Relaxed structures from a DFT study of perovskite SrTiO3 with 1 Y for Ti and 1 Ta for Ti in 8 formula units; lowest arrangement found, stress-free

They can include metastable forms, forms that only their symmetry keeps from distorting, and reference structures, such as a clean host or a free molecule. Many lattices were held, and may come from another functional. Learned potentials proposed many of the starting structures, and made any amorphous part.

A crystal, started in the perovskite structure (24 O, 8 Sr, 1 Ta, 6 Ti and 1 Y atoms), loosely relaxed in PBEsol with the lattice free:
40
Lattice="7.9094 0.0141 -0.0051 0.0141 7.9097 -0.0086 -0.0051 -0.0086 7.9151" pbc="T T T"
O 2.006 2.382 -0.001
O 6.012 5.996 -0.006
O 1.943 5.634 0.121
Sr 7.804 7.915 0.059
O 2.011 0.127 1.628
Ti 1.914 1.942 1.855
Ti 5.852 2.004 1.853
O 7.91 1.971 1.926
O 5.98 3.954 1.881
O 3.989 5.892 1.904
Ti 5.876 5.959 1.866
O 5.878 0.021 1.991
O 3.966 2.068 1.963
Ti 1.897 5.816 1.976
O 7.894 6.008 2.003
O 1.919 3.984 2.333
Sr 3.987 0.007 3.791
Sr 7.834 0.035 3.757
Sr 7.744 3.948 3.828
Sr 4.057 3.981 3.789
O 2.029 6.419 3.769
O 1.947 1.678 3.937
O 5.939 2.016 3.919
O 5.893 5.881 3.899
O 2.458 3.83 5.65
Ti 5.848 2.032 5.829
Ti 5.97 6.063 5.802
O 6.324 7.894 5.817
O 3.988 1.588 5.896
Ta 1.936 1.983 5.857
O 0.013 2.281 5.892
O 5.621 3.843 5.942
O 7.764 5.464 5.854
Y 1.956 5.939 5.869
O 4.12 6.22 5.995
O 1.728 0.135 6.384
O 5.927 1.89 7.887
Sr 3.959 4.035 7.852
Sr 7.779 3.985 7.888
Sr 3.951 7.885 7.886

A crystal, started in the perovskite structure (24 O, 8 Sr, 1 Ta, 6 Ti and 1 Y atoms), relaxed in PBEsol with the lattice free:
40
Lattice="7.8956 0.0058 -0.0055 0.0058 7.9586 -0.0046 -0.0055 -0.0047 7.9005" pbc="T T T"
Sr 3.972 0.066 0.035
O 5.9 1.921 0.02
O 2.076 2.281 0.044
Sr 7.786 4.018 0.008
Sr 7.786 0.09 0.086
O 6.17 6.01 0.051
O 1.871 5.514 0.181
O 2.021 7.934 1.691
O 4.029 5.917 1.803
O 0.022 1.923 1.947
Ti 1.931 2.098 1.945
Ti 5.866 2.059 1.917
O 5.986 3.952 1.943
Ti 5.894 6.048 1.893
Ti 1.912 6.089 1.957
O 5.91 7.956 2.012
O 3.978 2.006 2.055
O 0.022 6.018 2.176
O 1.936 3.873 2.326
Sr 4.01 0.027 3.822
Sr 7.818 0.046 3.827
Sr 4.012 4.102 3.8
O 2.262 6.199 3.815
Sr 7.77 4.002 3.855
O 1.928 1.621 3.97
O 5.996 1.997 3.954
O 5.795 5.946 3.95
O 2.434 3.819 5.678
O 7.766 5.514 5.804
O 3.995 1.591 5.889
Ta 1.959 1.971 5.89
Ti 5.856 2.063 5.856
Y 1.978 5.954 5.939
Ti 5.966 6.106 5.851
O 6.286 7.936 5.868
O 0.028 2.263 5.969
O 5.636 3.86 5.956
O 4.14 6.192 6.216
O 1.736 0.097 6.371
Sr 3.967 4.083 7.883

A crystal, started in the perovskite structure (24 O, 8 Sr, 1 Ta, 6 Ti and 1 Y atoms), relaxed in r2SCAN+rVV10 with the lattice free:
40
Lattice="7.9099 0.0069 -0.0082 0.007 7.9665 -0.0046 -0.0082 -0.0046 7.9139" pbc="T T T"
Sr 3.992 0.056 0.036
O 5.921 1.93 0.02
O 2.063 2.278 0.037
Sr 7.808 4.022 0.021
Sr 3.988 4.078 -0.005
O 6.14 6.015 0.047
Sr 7.806 0.082 0.087
O 1.895 5.533 0.178
O 2.024 7.945 1.69
O 4.033 5.93 1.834
Ti 5.884 2.056 1.926
O 5.991 3.954 1.946
Ti 5.909 6.05 1.904
O 0.023 1.93 1.96
O 3.986 2.007 2.039
Ti 1.941 2.096 1.953
Ti 1.925 6.096 1.956
O 5.924 7.965 2.013
O 0.02 6.018 2.141
O 1.948 3.876 2.315
Sr 4.021 0.016 3.845
Sr 7.849 0.034 3.845
Sr 4.028 4.093 3.817
O 2.212 6.216 3.817
Sr 7.801 4.007 3.867
O 1.943 1.634 3.975
O 5.989 2.003 3.96
O 5.83 5.953 3.952
O 2.415 3.823 5.676
O 7.773 5.534 5.831
O 3.997 1.609 5.911
Ta 1.963 1.976 5.903
Ti 5.871 2.068 5.871
Y 1.979 5.959 5.949
Ti 5.976 6.111 5.865
O 6.286 7.947 5.879
O 0.025 2.266 5.964
O 5.647 3.866 5.963
O 4.142 6.21 6.173
O 1.723 0.102 6.352

A crystal, started in the perovskite structure (24 O, 8 Sr, 1 Ta, 6 Ti and 1 Y atoms), relaxed in LDA with the lattice free:
40
Lattice="7.8251 0.0124 -0.0113 0.0125 7.8497 0.0014 -0.0113 0.0014 7.8325" pbc="T T T"
Sr 3.941 0.061 0.041
O 5.85 1.904 0.007
O 2.049 2.28 0.044
Sr 7.72 3.959 0.016
O 6.097 5.938 0.038
Sr 7.711 0.081 0.094
O 1.865 5.422 0.178
O 2.004 7.842 1.666
O 3.98 5.844 1.799
O 0.011 1.904 1.934
Ti 5.827 2.018 1.91
Ti 1.929 2.064 1.931
O 5.931 3.919 1.918
Ti 5.85 5.947 1.885
Ti 1.911 5.993 1.94
O 5.842 0.014 1.995
O 3.933 1.994 2.029
O 0.016 5.942 2.136
O 1.914 3.843 2.324
Sr 3.982 0.023 3.796
Sr 7.753 0.039 3.785
Sr 7.703 3.948 3.816
Sr 3.989 4.039 3.766
O 2.216 6.152 3.787
O 1.909 1.593 3.931
O 5.931 1.989 3.908
O 5.757 5.872 3.906
O 2.444 3.779 5.622
O 3.959 1.564 5.839
Ta 1.943 1.952 5.843
Ti 5.81 2.035 5.816
O 7.698 5.427 5.76
Ti 5.914 6.016 5.81
O 6.25 7.847 5.81
O 0.019 2.255 5.907
O 5.574 3.836 5.899
Y 1.958 5.879 5.891
O 4.098 6.145 6.141
O 1.711 0.104 6.355
Sr 3.939 4.027 7.816
